Relaxed point defects in Ra4ZrO6 (R-3c)

Each is one defect in a periodic cell, named by the atoms that it adds and removes. Nearby atoms may have rearranged, and its site needn't be the most stable one. Unless it was free, the lattice is the bulk crystal's, which may come from another functional.

O in place of one Ra atom (O37Ra23Zr6, charge -3, atomic moments summing to 0.8 μB), loosely relaxed in r2SCAN:
66
Lattice="5.3346 9.2397 0 10.6691 0 0 0 0 -13.33" pbc="T T T"
Zr 5.314 9.178 -13.201
O 9.959 7.732 -12.415
O 1.784 0.065 -12.286
O 9.662 4.718 -12.27
O 12.392 5.994 -12.345
O 9.505 1.354 -12.236
Ra 5.44 3.089 -12.236
Ra 12.156 3.053 -12.23
O 4.629 7.526 -12.179
Ra 12.584 8.95 -12.185
Ra 7.266 6.418 -12.141
Zr 10.657 6.206 -11.058
O 6.485 1.738 -10.161
O 3.699 2.968 -10.238
O 6.023 4.741 -10.147
Ra 3.35 0.12 -9.978
O 1.06 1.785 -9.982
Ra 9.108 2.969 -10.017
Ra 14.158 6.049 -10.002
O 8.922 6.482 -9.86
O 11.753 7.609 -9.862
O 11.384 4.719 -9.744
Zr 5.388 3.085 -8.945
Ra 7.278 0.257 -7.871
Ra 1.916 2.841 -7.757
Ra 6.781 6.124 -7.818
Ra 10.601 6.284 -7.768
O 14.887 7.768 -7.831
O 7.106 8.885 -7.753
O 4.612 1.483 -7.729
O 9.86 1.578 -7.735
O 7.069 3.243 -7.612
O 4.345 4.483 -7.644
Zr 15.973 9.188 -6.804
O 11.666 4.776 -5.717
O 8.902 5.932 -5.665
Ra 5.285 3.001 -5.603
O 11.302 7.757 -5.624
Ra 9.167 3.011 -5.546
Ra 14.084 6.433 -5.549
Ra 8.637 8.93 -5.501
O 8.888 0.126 -5.366
O 1.049 1.392 -5.403
O 5.99 7.557 -5.344
Zr 10.634 6.11 -4.432
O 4.244 1.632 -3.478
O 7.033 2.794 -3.525
O 4.617 4.612 -3.512
Ra 1.914 3.3 -3.336
Ra 7.216 5.864 -3.34
Ra 12.134 9.176 -3.329
Ra 15.985 9.233 -3.337
O 9.974 4.483 -3.198
O 12.368 6.298 -3.173
O 9.583 7.479 -3.135
Zr 5.315 3.024 -2.241
O 11.346 1.604 -1.268
O 6.325 7.759 -1.335
O 14.207 8.969 -1.318
Ra 8.74 2.705 -1.159
Ra 3.364 0.18 -1.133
Ra 10.653 6.054 -1.066
Ra 3.87 6.175 -1.13
O 6.015 1.442 -0.998
O 3.629 3.251 -0.972
O 6.397 4.432 -1.042

Zr in place of one O atom (O35Ra24Zr7, charge +6), relaxed in r2SCAN:
66
Lattice="5.3346 9.2397 0 10.6691 0 0 0 0 -13.33" pbc="T T T"
Ra 12.205 3.161 -12.46
Ra 12.813 9.084 -12.496
O 9.94 4.951 -12.448
Ra 7.194 6.557 -12.424
O 9.689 1.576 -12.282
Ra 5.274 2.862 -12.287
O 12.527 6.188 -12.292
O 4.751 7.788 -12.151
O 1.759 0.344 -12.117
O 10.258 8.161 -12.044
Zr 10.719 6.415 -11.215
Ra 8.54 3.654 -10.764
O 6.068 4.46 -10.172
Ra 3.62 5.956 -10.24
Ra 10.538 0.262 -10.135
O 3.623 2.797 -10.067
Ra 3.498 0.002 -10.009
O 8.953 6.36 -10.018
O 11.806 6.33 -9.497
O 7.027 1.662 -9.436
Zr 5.214 3.031 -8.891
O 10.057 2.587 -8.591
O 14.862 7.992 -8.11
Ra 12.09 8.465 -7.955
O 6.89 9.204 -7.973
Zr 8.298 2.046 -7.917
Ra 6.654 6.206 -7.928
Ra 10.126 5.335 -7.766
O 4.744 1.421 -7.647
O 4.487 4.41 -7.626
Ra 2.033 2.758 -7.507
O 7.546 3.697 -7.294
Zr 5.314 9.13 -6.722
O 8.658 0.831 -6.365
O 11.697 4.759 -5.618
O 11.412 7.814 -5.626
O 11.463 1.381 -5.512
Ra 5.526 3.01 -5.499
O 8.968 6.088 -5.539
Ra 14.063 6.2 -5.52
O 5.796 7.645 -5.527
Ra 8.814 8.951 -5.499
Ra 9.391 3.213 -4.964
Zr 10.754 6.285 -4.432
O 4.364 1.761 -3.461
O 4.741 4.704 -3.473
O 7.174 2.977 -3.377
Ra 6.835 0.085 -3.332
Ra 7.332 5.975 -3.305
Ra 5.356 9.221 -3.332
Ra 2.054 3.424 -3.232
O 12.535 6.444 -3.214
O 9.739 7.733 -3.196
O 10.055 4.756 -2.985
Zr 5.42 3.148 -2.207
O 11.486 1.657 -1.391
O 6.453 7.922 -1.33
O 14.348 9.123 -1.336
Ra 3.481 0.337 -1.22
Ra 8.829 2.974 -1.181
Ra 3.944 6.216 -1.167
Ra 10.84 6.442 -1.163
O 6.085 1.466 -1.025
O 3.659 3.334 -0.926
O 6.397 4.475 -0.803
Zr 0.101 0.125 -0.099
